Relaxed structures: Cd0.5Mg0.5Se/Zn0.5Mg0.5Se on InP(001)

Each layer is strained to the substrate's lattice, and an alloy is one quasirandom cell.

Bulk Cd0.5Mg0.5Se, strained in its (001) plane (8 Cd, 8 Mg and 16 Se atoms), relaxed in r2SCAN+rVV10:
32
Lattice="8.3226 0 0 0 8.3226 0 0 0 12.4339" pbc="T T T"
Mg 4.167 4.172 0.745
Mg 4.163 8.316 0.741
Mg 8.313 4.163 0.757
Cd 8.299 8.295 0.752
Se 2.083 4.157 2.22
Se 6.239 4.235 2.26
Se 2.128 8.314 2.276
Se 6.174 8.277 2.321
Cd 6.222 2.114 3.834
Cd 2.093 2.092 3.863
Cd 2.111 6.216 3.876
Mg 6.241 6.239 3.855
Se 8.312 2.091 5.44
Se 4.234 6.169 5.44
Se 8.277 6.239 5.389
Se 4.164 2.126 5.491
Mg 4.163 4.163 7.024
Cd 8.289 4.181 7.046
Cd 4.187 8.293 7.004
Cd 8.311 8.31 7.017
Se 2.126 4.23 8.558
Se 6.168 4.164 8.619
Se 2.089 8.276 8.603
Se 6.247 8.32 8.659
Cd 2.108 2.105 10.127
Mg 6.24 2.09 10.123
Mg 2.087 6.241 10.139
Mg 6.23 6.237 10.135
Se 8.32 6.174 11.607
Se 4.23 2.083 11.706
Se 8.278 2.125 11.657
Se 4.158 6.245 11.657

A superlattice of the two layers (12 Cd, 24 Mg, 48 Se and 12 Zn atoms), relaxed in r2SCAN:
96
Lattice="8.3226 0 0 0 8.3226 0 0 0 35.6378" pbc="T T T"
Mg 4.152 0.005 0.776
Mg 0.001 4.146 0.81
Mg 4.158 4.155 0.759
Cd 8.31 8.32 0.815
Se 2.14 0.003 2.333
Se 2.094 4.142 2.258
Se 6.227 4.22 2.272
Se 6.162 8.275 2.351
Cd 2.1 2.096 3.922
Cd 6.216 2.11 3.872
Cd 2.11 6.212 3.907
Mg 6.228 6.225 3.872
Se 8.264 6.237 5.409
Se 4.173 2.132 5.545
Se 8.307 2.088 5.481
Se 4.237 6.169 5.471
Cd 4.187 8.29 7.047
Mg 4.175 4.175 7.061
Cd 8.294 4.187 7.078
Cd 8.306 8.301 7.057
Se 2.137 4.231 8.589
Se 2.087 8.27 8.649
Se 6.171 4.164 8.65
Se 6.244 8.316 8.708
Cd 2.111 2.109 10.168
Mg 6.229 2.098 10.154
Mg 2.099 6.229 10.178
Mg 6.221 6.222 10.166
Se 8.318 6.165 11.623
Se 8.268 2.146 11.685
Se 4.164 6.235 11.695
Se 4.234 2.096 11.756
Mg 4.186 4.185 13.239
Mg 8.308 4.178 13.229
Mg 4.179 8.308 13.196
Cd 8.295 8.297 13.188
Se 2.077 4.176 14.688
Se 2.127 8.309 14.703
Se 6.257 4.242 14.759
Se 6.185 8.262 14.776
Cd 2.071 2.081 16.291
Cd 6.252 2.091 16.3
Cd 2.078 6.242 16.345
Mg 6.261 6.254 16.346
Se 0.01 2.036 17.935
Se 4.152 2.095 17.901
Se 4.223 6.236 17.889
Se 8.28 6.304 17.928
Zn 0.014 0.018 19.343
Mg 4.16 0.007 19.343
Mg 0.007 4.167 19.363
Mg 4.157 4.164 19.377
Se 6.314 0.048 20.75
Se 6.249 4.119 20.84
Se 2.016 8.313 20.781
Se 2.075 4.173 20.866
Zn 2.054 2.055 22.169
Zn 6.271 2.054 22.176
Zn 2.053 6.269 22.199
Mg 6.27 6.271 22.221
Se 4.158 2.014 23.49
Se 0.007 2.08 23.565
Se 4.091 6.305 23.576
Se 0.074 6.243 23.651
Zn 4.134 0.029 24.937
Mg 4.133 4.132 24.946
Zn 0.028 0.029 24.951
Zn 0.028 4.133 24.963
Se 6.241 0 26.257
Se 2.081 0.065 26.333
Se 6.3 4.161 26.329
Se 2.018 4.097 26.407
Zn 2.052 2.052 27.785
Mg 6.267 2.053 27.772
Mg 2.052 6.266 27.793
Mg 6.267 6.268 27.783
Se 0.062 2.01 29.24
Se 4.101 2.073 29.155
Se 4.161 6.245 29.23
Se 8.321 6.308 29.316
Zn 0.027 0.027 30.712
Mg 4.134 0.025 30.68
Mg 0.027 4.135 30.693
Mg 4.132 4.133 30.666
Se 6.291 0.065 32.079
Se 6.23 4.088 32.108
Se 2.028 0 32.166
Se 2.089 4.151 32.196
Zn 2.071 2.066 33.544
Zn 6.243 2.066 33.513
Zn 2.071 6.244 33.532
Mg 6.241 6.242 33.493
Se 4.168 2.068 34.89
Se 8.307 2.121 34.881
Se 0.041 6.18 34.91
Se 4.11 6.252 34.921
